Relaxed structures from a DFT study of interstitial Mg in HfZrO4 (P21)

They can include metastable forms and reference structures, such as a clean host or a free molecule. Learned potentials proposed many of the starting structures, and made any amorphous part.

A periodic cell (Hf32MgO128Zr32, charge +2), relaxed in r2SCAN:
193
Lattice="10.1016 -10.1551 -0.0009 -10.1016 -10.1551 0.0009 -10.097 0 -10.5312" pbc="T T T"
Hf -9.119 -15.182 -10.391
Hf -13.949 -10.155 -10.351
Hf -3.867 -10.131 -10.351
Hf -13.98 -15.219 -10.337
Hf -19.087 -10.181 -10.342
Hf -8.917 -10.152 -10.347
Hf -13.826 -5.107 -10.319
Hf -8.927 -5.072 -10.347
Mg -6.452 -15.445 -10.002
O -7.81 -16.915 -9.885
O -12.948 -11.929 -9.814
O -7.882 -11.946 -9.813
O -2.839 -11.937 -9.821
O -12.947 -6.875 -9.789
O -7.91 -6.872 -9.816
O -2.842 -6.87 -9.812
O -7.9 -1.782 -9.811
O -5.254 -13.973 -9.403
O -10.309 -13.932 -9.29
O -15.303 -8.868 -9.34
O -10.296 -8.881 -9.331
O -5.244 -8.876 -9.319
O -0.185 -8.867 -9.31
O -10.295 -3.793 -9.318
O -5.248 -3.788 -9.31
O -10.261 -16.483 -9.125
O -15.331 -11.405 -9.124
O -10.262 -11.422 -9.118
O -5.226 -11.417 -9.144
O -0.172 -11.409 -9.118
O -10.295 -6.341 -9.111
O -5.225 -6.335 -9.094
O -5.184 -16.411 -8.848
O -7.847 -19.463 -8.717
O -7.835 -14.604 -8.648
O -12.995 -14.515 -8.586
O -2.875 -14.49 -8.591
O -12.975 -9.435 -8.608
O -7.944 -9.447 -8.602
O -2.883 -9.434 -8.607
O -7.951 -4.375 -8.589
Zr -8.883 -12.688 -8.051
Zr -3.854 -12.672 -8.074
Zr -8.916 -7.604 -8.053
Zr -8.904 -17.731 -8.049
Zr -13.978 -12.68 -8.042
Zr -13.968 -7.61 -7.994
Zr -3.868 -7.599 -8.048
Zr -8.906 -2.542 -8.047
Zr -11.305 -15.218 -7.697
Zr -11.277 -10.151 -7.731
Zr -16.328 -10.145 -7.724
Zr -6.232 -10.139 -7.738
Zr -1.181 -10.136 -7.724
Zr -11.265 -5.059 -7.699
Zr -6.235 -5.066 -7.713
Zr -6.218 -15.222 -7.394
O -12.251 -11.986 -7.18
O -7.177 -12.017 -7.177
O -2.169 -11.976 -7.178
O -7.204 -6.915 -7.182
O -2.154 -6.901 -7.175
O -7.211 -1.805 -7.181
O -7.242 -17.045 -7.089
O -12.283 -6.868 -7.147
O -9.897 -13.97 -6.661
O -14.99 -8.882 -6.656
O -9.926 -8.881 -6.664
O -4.862 -8.885 -6.682
O 0.215 -8.872 -6.685
O -9.916 -3.799 -6.65
O -4.863 -3.805 -6.655
O -4.817 -13.939 -6.588
O -14.951 -11.416 -6.463
O -9.882 -11.43 -6.473
O -4.844 -11.41 -6.479
O 0.191 -11.414 -6.46
O -9.905 -6.339 -6.458
O -9.91 -16.495 -6.445
O -4.868 -6.345 -6.414
O -4.892 -16.51 -6.287
O -12.315 -9.396 -5.97
O -7.249 -9.42 -5.977
O -2.178 -9.407 -5.972
O 2.84 -9.429 -5.976
O -7.261 -4.317 -5.963
O -2.184 -14.493 -5.931
O -7.283 -14.431 -5.85
O -2.192 -4.335 -5.947
Hf -11.269 -12.682 -5.435
Hf -1.171 -12.689 -5.421
Hf -6.196 -12.643 -5.385
Hf -11.279 -7.607 -5.423
Hf -6.235 -7.635 -5.433
Hf -1.155 -7.619 -5.434
Hf -6.219 -2.535 -5.426
Hf -6.253 -17.813 -5.349
Hf -13.964 -10.164 -5.083
Hf -8.937 -10.15 -5.103
Hf -3.852 -10.164 -5.133
Hf 1.174 -10.162 -5.088
Hf -8.93 -5.067 -5.091
Hf -3.866 -5.081 -5.075
Hf -8.971 -15.236 -5.045
Hf -3.843 -15.226 -5.018
O 2.201 -11.954 -4.554
O -2.825 -6.889 -4.558
O -7.883 -6.849 -4.567
O -2.841 -1.794 -4.564
O -2.83 -17.016 -4.516
O -2.841 -11.956 -4.55
O -7.874 -11.917 -4.54
O 2.191 -6.86 -4.522
O -10.307 -8.884 -4.068
O -5.226 -8.912 -4.106
O -0.189 -8.885 -4.061
O -5.256 -3.83 -4.078
O -0.207 -3.798 -4.052
O -5.255 -13.956 -4.022
O -0.197 -13.952 -4.05
O 4.869 -8.898 -4.044
O -0.182 -16.492 -3.863
O -10.274 -11.422 -3.87
O -5.204 -11.428 -3.879
O 4.867 -11.434 -3.861
O -5.229 -16.507 -3.772
O -0.17 -11.423 -3.849
O -5.173 -6.373 -3.766
O -0.2 -6.347 -3.834
O -2.867 -9.451 -3.369
O -7.942 -9.436 -3.375
O 2.175 -9.421 -3.353
O -2.891 -19.607 -3.332
O -7.976 -14.544 -3.297
O -2.897 -14.507 -3.295
O 2.147 -14.524 -3.335
O -2.887 -4.36 -3.335
Zr -3.867 -17.762 -2.759
Zr -8.911 -12.693 -2.788
Zr -3.868 -12.677 -2.764
Zr 1.195 -12.686 -2.792
Zr -3.805 -7.687 -2.833
Zr -8.939 -7.617 -2.817
Zr 1.189 -7.602 -2.772
Zr -3.87 -2.537 -2.794
Zr -1.198 -15.228 -2.47
Zr -11.288 -10.155 -2.477
Zr -6.248 -10.192 -2.548
Zr -1.153 -10.156 -2.462
Zr 3.876 -10.126 -2.467
Zr -6.251 -5.1 -2.503
Zr -1.179 -5.046 -2.46
Zr -6.24 -15.212 -2.428
O -7.235 -6.99 -1.962
O -2.163 -17.057 -1.9
O -7.175 -12.041 -1.948
O -2.161 -11.964 -1.9
O 2.892 -11.943 -1.922
O 2.88 -6.901 -1.887
O -2.152 -1.833 -1.919
O -2.271 -6.813 -1.84
O -4.916 -8.859 -1.45
O -4.861 -13.947 -1.368
O 0.136 -13.945 -1.395
O -9.917 -8.887 -1.392
O 0.171 -8.877 -1.394
O 5.231 -8.869 -1.381
O -4.916 -3.794 -1.446
O 0.186 -3.799 -1.387
O -4.864 -16.488 -1.152
O 0.165 -16.498 -1.194
O -9.901 -11.424 -1.201
O -4.851 -11.395 -1.206
O 0.197 -11.415 -1.19
O 5.272 -11.39 -1.211
O 0.163 -6.342 -1.187
O -7.297 -9.57 -0.779
O -5.191 -6.214 -0.846
O -2.194 -14.486 -0.668
O 2.725 -14.413 -0.746
O -2.227 -9.371 -0.732
O 2.852 -9.414 -0.695
O 7.908 -9.414 -0.697
O -2.178 -4.293 -0.698
O 2.85 -4.328 -0.662
Hf -1.201 -17.786 -0.163
Hf -6.222 -12.677 -0.156
Hf -1.194 -12.665 -0.157
Hf 3.903 -12.597 -0.205
Hf -6.355 -7.906 -0.21
Hf -1.164 -2.519 -0.163
Hf -1.165 -7.614 -0.149
Hf 3.872 -7.605 -0.146

A periodic cell (Hf32MgO128Zr32), relaxed in r2SCAN:
193
Lattice="10.1016 -10.1551 -0.0009 -10.1016 -10.1551 0.0009 -10.097 0 -10.5312" pbc="T T T"
Hf -8.91 -15.256 -10.354
Hf -13.99 -10.163 -10.364
Hf -19.022 -10.141 -10.363
Hf -3.868 -10.147 -10.357
Hf -13.961 -5.084 -10.365
Hf -8.935 -5.068 -10.36
Hf -13.978 -15.264 -10.337
Hf -8.913 -10.141 -10.252
O -12.928 -11.982 -9.867
O -12.93 -6.91 -9.855
O -7.881 -17.042 -9.833
O -7.889 -11.962 -9.806
O -2.837 -11.942 -9.821
O -7.899 -6.876 -9.834
O -2.867 -6.937 -9.816
O -7.895 -1.793 -9.832
O -10.264 -13.989 -9.281
O -5.235 -13.96 -9.343
O -15.349 -8.885 -9.341
O -10.344 -8.895 -9.291
O -5.247 -8.884 -9.31
O -0.193 -8.882 -9.345
O -10.303 -3.801 -9.329
O -5.251 -3.811 -9.302
O -10.285 -6.343 -9.152
O -10.271 -16.51 -9.119
O -5.21 -16.504 -9.135
O -15.309 -11.427 -9.113
O -10.251 -11.437 -9.088
O -5.228 -11.423 -9.136
O -0.171 -11.424 -9.135
O -5.236 -6.352 -9.124
O -7.931 -19.605 -8.608
O -13.001 -14.544 -8.575
O -7.919 -14.533 -8.614
O -2.896 -14.545 -8.607
O -12.993 -9.467 -8.634
O -2.911 -9.46 -8.604
O -7.94 -9.42 -8.578
O -7.946 -4.362 -8.613
Zr -8.909 -17.769 -8.061
Zr -13.952 -12.693 -8.062
Zr -3.863 -12.688 -8.071
Zr -13.94 -7.609 -8.086
Zr -8.938 -7.588 -8.062
Zr -3.859 -7.605 -8.055
Zr -8.91 -2.529 -8.075
Zr -8.895 -12.707 -8.032
Zr -1.202 -10.151 -7.755
Zr -16.302 -10.137 -7.753
Zr -11.287 -15.249 -7.706
Zr -6.215 -15.228 -7.739
Zr -11.281 -10.143 -7.718
Zr -6.215 -10.144 -7.731
Zr -11.288 -5.066 -7.74
Zr -6.233 -5.066 -7.732
O -7.201 -17.056 -7.189
O -12.255 -11.979 -7.194
O -7.193 -11.965 -7.191
O -2.151 -12.003 -7.178
O -12.25 -6.902 -7.193
O -7.224 -6.902 -7.19
O -2.148 -6.919 -7.179
O -7.221 -1.795 -7.185
O -9.919 -13.972 -6.655
O -4.87 -13.955 -6.672
O -14.947 -8.874 -6.677
O -9.906 -8.877 -6.654
O -4.873 -8.876 -6.651
O 0.186 -8.91 -6.714
O -9.916 -3.807 -6.671
O -4.876 -3.793 -6.668
O -4.845 -16.494 -6.478
O -14.955 -11.412 -6.464
O -9.901 -11.422 -6.455
O -4.821 -11.422 -6.497
O 0.197 -11.428 -6.483
O -9.914 -6.34 -6.478
O -4.862 -6.332 -6.472
O -9.907 -16.523 -6.44
O -7.261 -14.472 -5.985
O -2.207 -14.456 -5.959
O -12.296 -9.414 -5.969
O -7.238 -9.425 -5.962
O -2.201 -9.416 -6.007
O 2.886 -9.379 -5.985
O -7.258 -4.336 -5.971
O -2.207 -4.302 -5.971
Hf -6.192 -17.743 -5.441
Hf -11.274 -12.676 -5.429
Hf -6.222 -12.68 -5.445
Hf -1.143 -12.687 -5.443
Hf -1.184 -7.656 -5.397
Hf -11.271 -7.616 -5.424
Hf -6.246 -7.601 -5.439
Hf -6.223 -2.529 -5.439
Hf 1.233 -10.156 -5.233
Hf -8.935 -15.202 -5.113
Hf -3.876 -15.236 -5.097
Hf -8.922 -10.152 -5.084
Hf -13.976 -10.143 -5.097
Hf -3.935 -10.109 -5.109
Hf -8.941 -5.095 -5.115
Hf -3.883 -5.042 -5.112
O -2.868 -17.066 -4.596
O -7.924 -11.98 -4.58
O 2.206 -11.972 -4.583
O -7.93 -6.897 -4.581
O -2.832 -6.774 -4.587
O 2.239 -6.823 -4.569
O -2.849 -1.788 -4.569
O -2.716 -11.807 -4.473
O -5.269 -13.957 -4.076
O -0.198 -13.965 -4.065
O -10.298 -8.873 -4.058
O -5.292 -8.854 -4.053
O 4.862 -8.871 -4.066
O 0.016 -8.823 -4.128
O -5.264 -3.784 -4.058
O -0.2 -3.778 -4.064
O -5.233 -16.494 -3.868
O -0.2 -16.485 -3.859
O -10.285 -11.405 -3.855
O -5.286 -11.402 -3.945
O 4.877 -11.411 -3.863
O -5.245 -6.315 -3.886
O -0.203 -6.291 -3.872
O -0.114 -11.405 -3.815
O -2.863 -9.176 -3.559
O 2.161 -14.584 -3.362
O -2.898 -19.61 -3.339
O -7.964 -14.562 -3.324
O -2.942 -14.627 -3.348
O -7.954 -9.465 -3.331
O 2.217 -9.452 -3.338
O -2.915 -4.345 -3.344
Zr -3.856 -17.75 -2.806
Zr 1.219 -12.829 -2.8
Zr -8.914 -12.678 -2.798
Zr -3.934 -12.707 -2.78
Zr -8.932 -7.596 -2.791
Zr -3.872 -7.542 -2.833
Zr 1.209 -7.423 -2.828
Zr -3.861 -2.52 -2.8
Zr -1.91 -10.654 -2.598
Zr -6.218 -15.222 -2.457
Zr -11.283 -10.135 -2.463
Zr -6.221 -10.149 -2.475
Mg 0.603 -10.071 -2.537
Zr -6.206 -5.067 -2.453
Zr -1.199 -5.023 -2.465
Zr -1.227 -15.195 -2.427
Zr 3.933 -10.145 -2.447
O -2.137 -17.098 -1.941
O -2.058 -12.591 -1.915
O -7.194 -12.016 -1.936
O 2.866 -11.979 -1.935
O -7.2 -6.908 -1.933
O -2.167 -6.866 -1.915
O 2.928 -6.906 -1.91
O -2.151 -1.826 -1.923
O -9.917 -8.879 -1.401
O -4.846 -8.877 -1.422
O 5.263 -8.879 -1.391
O -4.863 -3.797 -1.401
O 0.176 -3.772 -1.396
O -4.86 -13.992 -1.345
O 0.24 -13.994 -1.348
O -4.846 -16.515 -1.194
O 0.216 -16.514 -1.202
O -9.895 -11.404 -1.201
O -4.908 -11.442 -1.155
O 0.163 -11.392 -1.179
O 5.252 -11.426 -1.201
O 0.437 -8.724 -1.242
O -4.865 -6.326 -1.205
O 0.173 -6.275 -1.23
O -2.218 -9.51 -0.82
O 2.851 -14.48 -0.714
O 2.91 -9.498 -0.662
O -7.245 -9.412 -0.707
O 7.912 -9.426 -0.689
O -2.208 -4.306 -0.697
O 2.843 -4.347 -0.701
O -2.105 -14.71 -0.561
Hf -1.172 -17.76 -0.174
Hf -6.235 -12.719 -0.15
Hf 3.876 -12.687 -0.166
Hf -1.152 -7.656 -0.246
Hf -6.22 -7.622 -0.186
Hf 3.877 -7.633 -0.157
Hf -1.164 -2.514 -0.173
Hf -1.122 -12.765 -0.104

A periodic cell (Hf32MgO128Zr32, charge +1, atomic moments summing to 0.7 μB), relaxed in r2SCAN:
193
Lattice="10.1016 -10.1551 -0.0009 -10.1016 -10.1551 0.0009 -10.097 0 -10.5312" pbc="T T T"
Hf -13.986 -15.238 -10.365
Hf -8.957 -15.212 -10.357
Hf -13.995 -5.067 -10.365
Hf -8.937 -5.071 -10.368
Hf -19.025 -10.152 -10.339
Hf -13.989 -10.144 -10.334
Hf -3.847 -10.141 -10.324
Hf -8.912 -10.187 -10.005
O -7.895 -16.99 -9.838
O -12.916 -11.912 -9.781
O -2.837 -11.94 -9.811
O -12.937 -6.871 -9.832
O -7.927 -6.883 -9.816
O -2.855 -6.878 -9.83
O -7.899 -1.807 -9.814
O -7.841 -11.936 -9.693
O -10.291 -13.954 -9.306
O -5.295 -13.953 -9.344
O -15.35 -8.88 -9.319
O -10.325 -8.877 -9.278
O -5.261 -8.888 -9.321
O -0.199 -8.883 -9.327
O -10.307 -3.81 -9.342
O -5.243 -3.805 -9.332
O -10.3 -6.344 -9.154
O -10.293 -16.496 -9.142
O -5.225 -16.494 -9.132
O -15.33 -11.423 -9.115
O -5.211 -11.417 -9.11
O -0.157 -11.427 -9.063
O -5.255 -6.351 -9.142
O -10.213 -11.441 -8.895
O -7.931 -19.584 -8.605
O -12.991 -14.519 -8.614
O -7.939 -14.545 -8.625
O -2.927 -14.524 -8.617
O -13.001 -9.447 -8.581
O -2.893 -9.444 -8.586
O -7.955 -4.381 -8.611
O -7.893 -9.373 -8.472
Zr -8.927 -17.765 -8.064
Zr -13.966 -12.684 -8.053
Zr -3.88 -12.696 -8.061
Zr -13.977 -7.612 -8.065
Zr -3.872 -7.597 -8.071
Zr -8.942 -7.566 -8.027
Zr -8.906 -2.559 -8.046
Zr -8.873 -12.747 -7.943
Zr -11.321 -5.098 -7.787
Zr -11.302 -15.237 -7.728
Zr -6.235 -15.24 -7.734
Zr -11.316 -10.156 -7.656
Zr -6.181 -10.154 -7.679
Zr -1.19 -10.16 -7.705
Zr -16.336 -10.144 -7.723
Zr -6.231 -5.073 -7.738
O -7.209 -17.075 -7.186
O -2.179 -12.011 -7.176
O -12.279 -6.922 -7.179
O -7.223 -6.887 -7.178
O -2.16 -6.909 -7.193
O -7.222 -1.822 -7.178
O -12.279 -11.984 -7.135
O -7.184 -11.964 -7.134
O -4.882 -13.971 -6.663
O -14.971 -8.885 -6.66
O 0.193 -8.917 -6.693
O -9.956 -3.851 -6.717
O -4.866 -3.818 -6.686
O -9.944 -13.989 -6.64
O -9.914 -8.893 -6.635
O -4.85 -8.882 -6.65
O -9.901 -16.514 -6.473
O -4.877 -16.506 -6.459
O -14.951 -11.423 -6.454
O -9.95 -6.368 -6.51
O -4.857 -6.351 -6.494
O -4.819 -11.433 -6.432
O 0.137 -11.466 -6.331
O -9.91 -11.443 -6.347
O -2.235 -14.513 -5.99
O -7.288 -14.45 -5.99
O -2.206 -9.404 -5.962
O 2.86 -9.431 -5.951
O -7.262 -4.348 -5.969
O -2.206 -4.343 -5.963
O -7.208 -9.46 -5.916
O -12.306 -9.41 -5.922
Hf -1.227 -12.802 -5.459
Hf -6.241 -17.784 -5.434
Hf -11.282 -12.698 -5.391
Hf -6.222 -12.686 -5.407
Hf -11.284 -7.62 -5.412
Hf -6.237 -7.632 -5.432
Hf -1.167 -7.63 -5.44
Hf -6.196 -2.558 -5.442
Hf -8.957 -5.145 -5.181
Hf -3.916 -15.251 -5.096
Hf -8.944 -15.216 -5.098
Hf -13.968 -10.161 -5.089
Hf 1.198 -10.211 -5.082
Hf -8.918 -10.141 -5.051
Hf -3.874 -10.13 -5.082
Hf -3.875 -5.103 -5.119
O -7.988 -7.027 -4.655
O -2.871 -17.029 -4.56
O 2.258 -12.051 -4.558
O -2.856 -6.886 -4.571
O 2.201 -6.835 -4.578
O -7.878 -11.949 -4.52
O -2.699 -11.842 -4.466
O -2.838 -1.787 -4.533
O -5.245 -13.961 -4.057
O -0.132 -13.931 -4.095
O -5.26 -8.884 -4.051
O -0.154 -8.883 -4.128
O 4.9 -8.865 -4.068
O -5.215 -3.822 -4.09
O -10.318 -8.883 -4.038
O -0.198 -3.795 -4.044
O -5.243 -16.496 -3.854
O -0.242 -16.495 -3.906
O -5.257 -6.354 -3.903
O -0.214 -6.319 -3.884
O -10.267 -11.418 -3.798
O -5.186 -11.427 -3.846
O 4.898 -11.428 -3.84
O 2.065 -14.955 -3.384
O -2.875 -14.49 -3.382
O 0.211 -11.279 -3.447
O 2.292 -9.346 -3.379
O -2.909 -19.604 -3.304
O -7.955 -14.534 -3.341
O -7.956 -9.453 -3.294
O -2.922 -9.389 -3.349
O -2.902 -4.381 -3.341
Zr -3.844 -17.732 -2.789
Zr 1.503 -13.105 -2.769
Zr -8.915 -12.681 -2.77
Zr -3.879 -12.698 -2.77
Zr -8.918 -7.571 -2.807
Zr -3.898 -7.58 -2.8
Zr 1.156 -7.519 -2.842
Zr -3.841 -2.555 -2.782
Zr -6.251 -15.226 -2.453
Zr -1.189 -15.203 -2.474
Zr -1.329 -10.208 -2.467
Zr -6.24 -10.143 -2.453
Zr 4.064 -10.093 -2.485
Zr -6.199 -5.066 -2.482
Zr -1.198 -5.056 -2.451
Zr -11.276 -10.134 -2.447
Mg 1.38 -10.383 -2.079
O -2.155 -17.039 -1.915
O -7.196 -11.988 -1.906
O -2.168 -12.005 -1.876
O 2.812 -11.735 -1.871
O -7.204 -6.938 -1.907
O -2.178 -6.889 -1.918
O 2.874 -6.897 -1.907
O -2.158 -1.833 -1.905
O 0.152 -8.887 -1.532
O -4.878 -13.961 -1.403
O 0.119 -13.939 -1.392
O -9.913 -8.862 -1.392
O -4.873 -8.874 -1.395
O 5.243 -8.847 -1.354
O -4.868 -3.774 -1.356
O 0.177 -3.804 -1.392
O -4.875 -16.495 -1.196
O 0.196 -16.473 -1.216
O -9.914 -11.414 -1.153
O -4.841 -11.422 -1.177
O 5.254 -11.392 -1.193
O -4.871 -6.322 -1.2
O 0.189 -6.344 -1.216
O 0.122 -11.31 -0.883
O 2.682 -14.281 -0.839
O -2.231 -14.485 -0.709
O -7.242 -9.435 -0.673
O -2.225 -9.397 -0.697
O 2.722 -9.433 -0.7
O 7.904 -9.4 -0.681
O -2.215 -4.323 -0.697
O 2.841 -4.332 -0.694
Hf -1.162 -17.762 -0.167
Hf -6.229 -12.687 -0.155
Hf 3.875 -12.642 -0.171
Hf -6.243 -7.623 -0.17
Hf -1.189 -7.63 -0.198
Hf 3.836 -7.611 -0.153
Hf -1.177 -2.532 -0.154
Hf -1.177 -12.696 -0.118

A periodic cell (Hf32MgO128Zr32), relaxed in r2SCAN:
193
Lattice="10.1016 -10.1551 -0.0009 -10.1016 -10.1551 0.0009 -10.097 0 -10.5312" pbc="T T T"
Hf -13.978 -15.222 -10.358
Hf -8.933 -15.225 -10.361
Hf -8.949 -10.193 -10.403
Hf -14.273 -10.098 -10.404
Hf -19.048 -10.145 -10.346
Hf -3.893 -10.141 -10.345
Hf -13.984 -5.056 -10.342
Hf -8.922 -5.048 -10.342
Mg -11.703 -10.249 -9.976
O -12.938 -11.849 -9.89
O -7.926 -17.024 -9.812
O -7.889 -11.961 -9.817
O -2.855 -11.936 -9.815
O -7.907 -6.869 -9.824
O -2.856 -6.859 -9.818
O -12.933 -6.812 -9.768
O -7.926 -1.812 -9.835
O -10.276 -13.944 -9.334
O -5.247 -13.944 -9.32
O -10.429 -8.882 -9.298
O -5.27 -8.868 -9.317
O -0.21 -8.868 -9.313
O -15.415 -8.83 -9.286
O -10.298 -3.792 -9.314
O -5.233 -3.778 -9.332
O -10.294 -16.486 -9.115
O -5.23 -16.484 -9.109
O -15.386 -11.395 -9.147
O -10.313 -11.39 -9.069
O -5.242 -11.404 -9.118
O -0.195 -11.411 -9.12
O -10.274 -6.325 -9.132
O -5.234 -6.327 -9.117
O -7.972 -19.609 -8.584
O -12.975 -14.461 -8.62
O -7.944 -14.52 -8.599
O -2.895 -14.496 -8.59
O -12.986 -9.525 -8.607
O -7.999 -9.443 -8.61
O -2.906 -9.432 -8.595
O -7.93 -4.356 -8.605
Zr -8.921 -12.687 -8.062
Zr -3.875 -12.662 -8.053
Zr -13.947 -12.634 -8.098
Zr -8.905 -7.602 -8.071
Zr -8.926 -2.514 -8.054
Zr -8.935 -17.752 -8.042
Zr -13.957 -7.598 -8.043
Zr -3.873 -7.599 -8.047
Zr -11.287 -15.208 -7.732
Zr -6.235 -15.213 -7.727
Zr -16.375 -10.13 -7.683
Zr -6.257 -10.133 -7.73
Zr -1.194 -10.136 -7.722
Zr -11.294 -5.053 -7.722
Zr -6.218 -5.05 -7.728
Zr -11.259 -10.119 -7.428
O -7.211 -17.058 -7.179
O -7.227 -11.975 -7.173
O -2.159 -11.975 -7.178
O -12.247 -6.929 -7.162
O -7.22 -6.905 -7.181
O -2.17 -6.886 -7.175
O -7.201 -1.827 -7.189
O -12.263 -11.967 -7.128
O -9.927 -13.945 -6.66
O -4.874 -13.95 -6.66
O -4.881 -8.872 -6.665
O 0.169 -8.873 -6.658
O -9.92 -3.795 -6.669
O -4.845 -3.783 -6.683
O -14.961 -8.876 -6.646
O -9.875 -8.847 -6.567
O -9.907 -16.488 -6.455
O -4.847 -16.495 -6.464
O -14.954 -11.405 -6.472
O -4.87 -11.405 -6.467
O 0.204 -11.409 -6.48
O -9.907 -6.323 -6.465
O -9.91 -11.412 -6.396
O -4.867 -6.329 -6.448
O -7.256 -14.482 -5.956
O -2.197 -14.504 -5.959
O -2.206 -9.401 -5.954
O 2.842 -9.395 -5.95
O -7.239 -4.33 -5.969
O -12.319 -9.367 -5.88
O -7.249 -9.419 -5.947
O -2.197 -4.348 -5.947
Hf -6.229 -17.754 -5.424
Hf -11.294 -12.719 -5.387
Hf -6.227 -12.678 -5.432
Hf -1.164 -12.678 -5.428
Hf -6.219 -7.613 -5.417
Hf -1.169 -7.61 -5.412
Hf -11.256 -7.548 -5.375
Hf -6.202 -2.538 -5.444
Hf -8.922 -15.233 -5.084
Hf -3.882 -15.223 -5.095
Hf -3.87 -10.154 -5.079
Hf -14.028 -10.15 -5.054
Hf 1.143 -10.14 -5.078
Hf -8.909 -5.077 -5.102
Hf -3.874 -5.086 -5.075
Hf -8.911 -10.134 -5.039
O -2.875 -11.975 -4.588
O 2.232 -11.934 -4.586
O -7.912 -6.897 -4.56
O 2.202 -6.862 -4.551
O -2.853 -17.016 -4.542
O -7.892 -11.926 -4.536
O -2.851 -6.884 -4.537
O -2.851 -1.779 -4.545
O -5.258 -13.958 -4.066
O -0.187 -13.972 -4.079
O -5.255 -8.891 -4.062
O -0.168 -8.847 -4.062
O -5.238 -3.806 -4.064
O -0.184 -3.796 -4.051
O -10.323 -8.866 -4.02
O 4.83 -8.873 -4.047
O -5.237 -16.496 -3.862
O -0.181 -16.489 -3.858
O -5.246 -11.426 -3.868
O -0.184 -11.423 -3.916
O 4.878 -11.412 -3.873
O -10.29 -11.414 -3.835
O -5.215 -6.362 -3.828
O -0.186 -6.323 -3.849
O 2.185 -14.568 -3.36
O -2.927 -19.61 -3.311
O -7.948 -14.514 -3.332
O -2.912 -14.539 -3.349
O -2.905 -9.481 -3.315
O 2.145 -9.458 -3.324
O -7.975 -9.429 -3.312
O -2.879 -4.335 -3.347
Zr 1.223 -12.709 -2.866
Zr -3.884 -17.764 -2.779
Zr -8.933 -12.677 -2.781
Zr -3.88 -12.705 -2.817
Zr -3.82 -7.665 -2.76
Zr -8.944 -7.587 -2.767
Zr 1.158 -7.62 -2.791
Zr -3.873 -2.519 -2.783
Zr -6.244 -15.234 -2.472
Zr -1.207 -15.233 -2.465
Zr -6.28 -10.162 -2.5
Zr -6.21 -5.074 -2.459
Zr -1.177 -5.021 -2.465
Zr 3.848 -10.163 -2.45
Zr -11.304 -10.137 -2.443
Zr -1.174 -10.262 -2.34
O -2.117 -12.1 -1.993
O 2.999 -12.052 -1.971
O -2.162 -17.083 -1.919
O -7.231 -11.991 -1.915
O -7.232 -6.891 -1.907
O 2.887 -6.915 -1.921
O -2.161 -6.813 -1.909
O -2.157 -1.838 -1.911
O -4.883 -13.965 -1.405
O 0.195 -14.025 -1.431
O -9.931 -8.879 -1.38
O -5.005 -8.871 -1.419
O 5.218 -8.881 -1.385
O -4.851 -3.811 -1.391
O 0.184 -3.778 -1.381
O 0.49 -11.567 -1.324
O 0.143 -8.851 -1.343
O -4.862 -16.497 -1.191
O 0.182 -16.515 -1.186
O -9.921 -11.406 -1.185
O -4.899 -11.426 -1.224
O 5.27 -11.415 -1.187
O -4.854 -6.353 -1.165
O 0.213 -6.296 -1.208
O -2.214 -14.515 -0.716
O 2.86 -14.508 -0.687
O -7.275 -9.423 -0.674
O 2.833 -9.417 -0.706
O 7.889 -9.412 -0.68
O -2.491 -9.166 -0.721
O -2.194 -4.327 -0.676
O 2.849 -4.345 -0.695
Hf -1.09 -12.719 -0.283
Hf -1.187 -17.766 -0.151
Hf -6.264 -12.716 -0.171
Hf 3.875 -12.694 -0.176
Hf -6.277 -7.57 -0.171
Hf 3.864 -7.615 -0.173
Hf -1.179 -7.473 -0.186
Hf -1.185 -2.521 -0.148

A periodic cell (Hf16MgO64Zr16), relaxed in r2SCAN:
97
Lattice="-0.0046 0 10.5321 10.0993 0 5.2652 -0.0023 10.1551 5.266" pbc="T T T"
O 2.248 0.768 1.891
Zr 1.18 2.72 2.427
Mg 0.777 0.012 2.798
Zr 3.959 0.051 2.795
O 2.908 3.272 3.339
O 5.264 1.312 3.877
O 0.176 6.381 3.882
O 0.42 1.422 4.002
O 0.16 3.878 4.023
O 7.903 0.75 4.526
O 2.826 5.829 4.547
O 2.893 0.669 4.577
Hf 3.854 2.555 5.083
Hf 6.186 0.069 5.441
Hf 1.146 5.067 5.41
Hf 1.185 0.031 5.584
O 2.168 3.263 5.938
O 7.232 3.36 5.938
O 2.193 8.358 5.948
O 10.097 1.335 6.412
O 4.818 1.315 6.486
O 4.823 6.386 6.496
O 4.837 3.852 6.637
O 7.262 1.029 6.968
O 2.165 0.742 7.23
O 2.156 5.73 7.151
O 7.168 5.816 7.208
Zr 1.153 2.6 7.743
Zr 6.236 2.643 7.691
Zr 1.212 7.452 7.734
Zr 6.237 7.655 7.728
Zr 3.937 0.039 8.053
Zr 3.894 5.108 8.075
Zr 8.883 5.145 8.075
O 2.885 3.282 8.604
O 7.923 3.327 8.627
O 7.944 8.329 8.626
O 2.811 8.424 8.574
O 0.191 1.274 9.099
O 5.279 1.317 9.119
O 5.221 6.393 9.136
O 0.201 6.319 9.165
O 0.193 3.797 9.341
O 5.225 3.865 9.317
O 5.262 8.913 9.3
O 0.142 8.926 9.387
O 7.892 0.676 9.72
O 2.898 0.788 9.812
O 2.807 5.896 9.773
O 7.88 5.901 9.849
Hf 8.945 2.508 10.297
Hf 3.894 2.581 10.35
Hf 3.858 7.67 10.336
Hf 8.963 7.657 10.374
Hf 1.226 0.036 10.57
Hf 6.21 0.028 10.686
Hf 1.162 5.102 10.686
Hf 6.227 5.102 10.703
O 7.246 3.247 11.194
O 2.228 3.347 11.219
O 2.171 8.338 11.243
O 7.393 8.543 11.32
O 4.857 1.312 11.726
O 4.82 6.388 11.71
O 9.887 6.351 11.737
O 9.847 1.278 11.766
O 4.793 8.925 11.836
O 4.87 3.837 11.917
O 9.894 3.826 11.911
O 10.009 8.916 12.019
O 7.183 0.709 12.425
O 7.148 5.718 12.452
O 2.143 5.76 12.458
Zr 6.256 2.586 12.971
Zr 1.205 7.619 13.023
Zr 6.168 7.663 13.009
Zr 8.242 9.721 13.195
Zr 8.886 0.03 13.33
Zr 3.888 5.108 13.326
Zr 8.849 5.1 13.363
O 7.963 3.222 13.862
O 8.011 7.817 13.892
O 2.887 8.362 13.869
O 5.221 6.364 14.429
O 5.237 3.832 14.579
O 0.188 8.91 14.609
O 5.179 8.899 14.637
O 7.964 5.682 15.2
Hf 3.847 7.621 15.639
Hf 8.902 2.522 15.668
Hf 8.953 7.589 15.681
Hf 6.2 5.112 15.951
O 7.262 8.373 16.479
O 9.914 6.363 17.033
O 9.873 3.866 17.184
O 4.874 8.918 17.2
O 9.936 8.895 17.26
